Relaxed crystal structures

AlSi2ON3 (P63/m), relaxed in r2SCAN:
{"group": "P6_3/m", "cell": {"a": 13.309, "c": 2.931}, "sites": [["Al", "6h", 0.9707, 0.7767, 0.25], ["O", "6h", 0.1112, 0.9059, 0.25], ["Si", "6h", 0.3165, 0.4533, 0.25], ["Si", "6h", 0.6494, 0.126, 0.25], ["N", "6h", 0.4477, 0.583, 0.25], ["N", "6h", 0.7935, 0.2405, 0.25], ["N", "6h", -0.003, 0.6569, 0.25]]}

AlSi2ON3 (P63/m), relaxed in HSEsol:
{"group": "P6_3/m", "cell": {"a": 13.244, "c": 2.916}, "sites": [["Al", "6h", 0.9687, 0.7757, 0.25], ["O", "6h", 0.1099, 0.9046, 0.25], ["Si", "6h", 0.3158, 0.4527, 0.25], ["Si", "6h", 0.6489, 0.1259, 0.25], ["N", "6h", 0.4471, 0.5826, 0.25], ["N", "6h", 0.7935, 0.2398, 0.25], ["N", "6h", 0.9968, 0.6568, 0.25]]}

Al3Si9O3N13 (P63/m), relaxed in r2SCAN:
{"group": "P6_3/m", "cell": {"a": 15.339, "c": 2.925}, "sites": [["Al", "6h", 0.0818, 0.874, 0.25], ["O", "6h", 0.1576, 0.0083, 0.25], ["Si", "6h", 0.586, 0.887, 0.25], ["Si", "6h", 0.0917, 0.3862, 0.25], ["Si", "6h", 0.5875, 0.3843, 0.25], ["N", "6h", 0.6705, 0.0179, 0.25], ["N", "6h", 0.1661, 0.5164, 0.25], ["N", "6h", 0.6591, 0.5146, 0.25], ["N", "6h", 0.1673, 0.8273, 0.25], ["N", "2d", "2/3", "1/3", 0.25]]}

AlSiPN4 (P21/m), relaxed in r2SCAN:
{"group": "P2_1/m", "cell": {"a": 7.747, "b": 2.898, "c": 7.602, "beta": 119.42}, "sites": [["Al", "2e", 0.165, 0.25, 0.7713], ["P", "2e", 0.2306, 0.25, 0.4141], ["Si", "2e", 0.588, 0.25, 0.8173], ["N", "2e", 0.3374, 0.25, 0.0473], ["N", "2e", 0.9971, 0.25, 0.3063], ["N", "2e", 0.6939, 0.25, 0.655], ["N", "2e", 0.3324, 0.25, 0.6571]]}

AlSiPN4 (R-3), relaxed in r2SCAN:
{"group": "R-3", "cell": {"a": 13.178, "c": 8.816}, "sites": [["P", "18f", 0.1942, 0.9824, 0.7537], ["Al", "18f", 0.1906, 0.9761, 0.4177], ["Si", "18f", 0.194, 0.9839, 0.0832], ["N", "18f", 0.2203, 0.1182, 0.7637], ["N", "18f", 0.3229, -0.0086, 0.7551], ["N", "18f", 0.1219, 0.9177, 0.9132], ["N", "18f", 0.1209, 0.9179, 0.6049]]}

Al2PON3 (P21/m), relaxed in r2SCAN:
{"group": "P2_1/m", "cell": {"a": 8.012, "b": 2.919, "c": 7.6, "beta": 120.38}, "sites": [["Al", "2e", 0.1631, 0.25, 0.7576], ["P", "2e", 0.2191, 0.25, 0.4047], ["Al", "2e", 0.5851, 0.25, 0.8151], ["O", "2e", 0.34, 0.25, 0.0294], ["N", "2e", 0.9886, 0.25, 0.2977], ["N", "2e", 0.7144, 0.25, 0.6692], ["N", "2e", 0.323, 0.25, 0.6489]]}

Al3Si9O3N13 (Pm), relaxed in r2SCAN:
{"group": "Pm", "cell": {"a": 15.331, "b": 2.923, "c": 7.683, "beta": 119.82}, "sites": [["Al", "1a", 0.085, 0, 0.76], ["Al", "1b", 0.8741, 0.5, 0.5756], ["Al", "1a", 0.786, 0, 0.8182], ["O", "1b", 0.0059, 0.5, 0.6853], ["O", "1a", 0.8466, 0, 0.6716], ["O", "1b", 0.8365, 0.5, 0.9721], ["Si", "1b", 0.9101, 0.5, 0.2309], ["Si", "1a", 0.1136, 0, 0.3952], ["Si", "1b", 0.1985, 0.5, 0.1644], ["Si", "1a", 0.5779, 0, 0.749], ["Si", "1b", 0.3778, 0.5, 0.5753], ["Si", "1a", 0.2909, 0, 0.8049], ["Si", "1b", 0.4043, 0.5, 0.2088], ["Si", "1a", 0.6066, 0, 0.3883], ["Si", "1b", 0.6954, 0.5, 0.156], ["N", "1a", 0.9794, 0, 0.2886], ["N", "1b", 0.1429, 0.5, 0.3147], ["N", "1a", 0.1614, 0, 0.0294], ["N", "1b", 0.5083, 0.5, 0.6875], ["N", "1a", 0.345, 0, 0.6514], ["N", "1b", 0.3291, 0.5, 0.9495], ["N", "1a", 0.4769, 0, 0.2752], ["N", "1b", 0.6461, 0.5, 0.3184], ["N", "1a", 0.66, 0, 0.0109], ["N", "1a", 0.1636, 0, 0.6473], ["N", "1a", 0.6544, 0, 0.6444], ["N", "1b", 0.3291, 0.5, 0.3184], ["N", "1b", 0.824, 0.5, 0.3078]]}

Al3SiP2ON7 (Pm), relaxed in r2SCAN:
{"group": "Pm", "cell": {"a": 7.781, "b": 2.906, "c": 7.644, "beta": 119.16}, "sites": [["Al", "1a", 0.163, 0, 0.758], ["P", "1a", 0.2234, 0, 0.408], ["Al", "1a", 0.5932, 0, 0.821], ["O", "1a", 0.3318, 0, 0.0251], ["N", "1a", 0.98, 0, 0.3007], ["N", "1a", 0.696, 0, 0.6402], ["N", "1a", 0.3223, 0, 0.6441], ["Si", "1b", 0.8293, 0.5, 0.2234], ["P", "1b", 0.7756, 0.5, 0.5835], ["Al", "1b", 0.4164, 0.5, 0.1744], ["N", "1b", 0.6732, 0.5, 0.9787], ["N", "1b", 0.0089, 0.5, 0.7003], ["N", "1b", 0.2815, 0.5, 0.3246], ["N", "1b", 0.6853, 0.5, 0.3406]]}

Al3SiP2ON7 (Pm), relaxed in r2SCAN:
{"group": "Pm", "cell": {"a": 7.867, "b": 2.907, "c": 7.584, "beta": 119.69}, "sites": [["Al", "1a", 0.164, 0, 0.762], ["P", "1a", 0.2285, 0, 0.4125], ["Si", "1a", 0.5891, 0, 0.8205], ["O", "1a", 0.3363, 0, 0.0315], ["N", "1a", 0.998, 0, 0.3148], ["N", "1a", 0.7021, 0, 0.6663], ["N", "1a", 0.3357, 0, 0.6589], ["Al", "1b", 0.8384, 0.5, 0.2362], ["P", "1b", 0.7768, 0.5, 0.5949], ["Al", "1b", 0.4186, 0.5, 0.184], ["N", "1b", 0.6582, 0.5, 0.9584], ["N", "1b", 0.01, 0.5, 0.7105], ["N", "1b", 0.2959, 0.5, 0.3403], ["N", "1b", 0.6809, 0.5, 0.3545]]}

AlCP2N3 (P21/m), relaxed in r2SCAN:
{"group": "P2_1/m", "cell": {"a": 7.914, "b": 2.898, "c": 7.633, "beta": 122.74}, "sites": [["Al", "2e", 0.1673, 0.25, 0.7547], ["P", "2e", 0.2237, 0.25, 0.3916], ["P", "2e", 0.5856, 0.25, 0.8098], ["N", "2e", 0.3542, 0.25, 0.0496], ["N", "2e", 0.9901, 0.25, 0.3139], ["C", "2e", 0.7094, 0.25, 0.6838], ["N", "2e", 0.3386, 0.25, 0.6545]]}

Al3CP3ON6 (P-6), relaxed in r2SCAN:
{"group": "P-6", "cell": {"a": 7.765, "c": 2.888}, "sites": [["Al", "3j", 0.1682, 0.7678, 0], ["P", "3k", 0.8145, 0.2262, 0.5], ["N", "3j", 0.3387, 0.0436, 0], ["N", "3k", 0.6794, 0.9894, 0.5], ["O", "1c", "1/3", "2/3", 0], ["C", "1f", "2/3", "1/3", 0.5]]}
